Relaxed surfaces of Nb3S4 (P63/m)

Miller indices refer to the conventional cell with roughly a = 9.7 Å, c = 3.4 Å. A slab's termination, or an adsorbate's site, needn't be the most stable one. Unless it was free, the lattice is the bulk crystal's, which may come from another functional.

A (12-30) slab (24 Nb and 32 S atoms), relaxed in r2SCAN with the first 35 atoms held:
56
Lattice="3.3843 0 0 0 25.5312 0 0 0 31.1819" pbc="T T F"
Nb 2.538 23.613 12.012
S 2.538 16.413 12.111
Nb 2.538 20.193 12.078
Nb 2.538 5.433 12.243
S 0.846 25.359 12.376
S 2.538 7.891 12.621
S 2.538 2.879 12.919
S 0.846 19.005 13.409
S 0.846 13.993 13.707
S 2.538 22.056 13.952
Nb 0.846 16.451 14.085
Nb 0.846 1.691 14.25
S 0.846 5.471 14.217
Nb 0.846 23.802 14.316
Nb 2.538 3.78 15.237
Nb 2.538 7.2 15.171
S 2.538 0 15.27
Nb 2.538 14.551 15.402
S 0.846 8.946 15.535
S 2.538 17.009 15.779
S 2.538 11.997 16.078
S 0.846 2.592 16.567
S 0.846 23.111 16.866
S 2.538 5.643 17.111
Nb 0.846 0.038 17.244
Nb 0.846 10.809 17.408
S 0.846 14.589 17.376
Nb 0.846 7.39 17.475
Nb 2.538 16.318 18.33
S 2.538 9.118 18.429
Nb 2.538 12.899 18.396
Nb 2.538 23.669 18.56
S 0.846 18.064 18.693
S 2.538 0.596 18.938
S 2.538 21.115 19.237
S 0.846 21.2 7.299
Nb 0.846 23.505 7.818
Nb 2.538 21.773 9.02
S 2.538 24.276 9.404
S 2.538 19.149 9.784
S 0.846 4.876 10.509
Nb 0.846 7.176 11.024
S 0.846 21.862 11.05
Nb 0.846 18.076 11.234
S 0.846 11.733 19.686
S 2.538 14.83 20.359
S 0.846 23.737 20.533
Nb 0.846 16.613 20.591
Nb 0.846 19.858 20.585
Nb 2.538 22.073 21.515
Nb 2.538 25.524 21.519
S 2.538 18.155 21.687
S 0.846 1.762 21.905
S 0.846 20.87 22.81
S 2.538 23.921 23.476
Nb 0.846 0.146 23.627
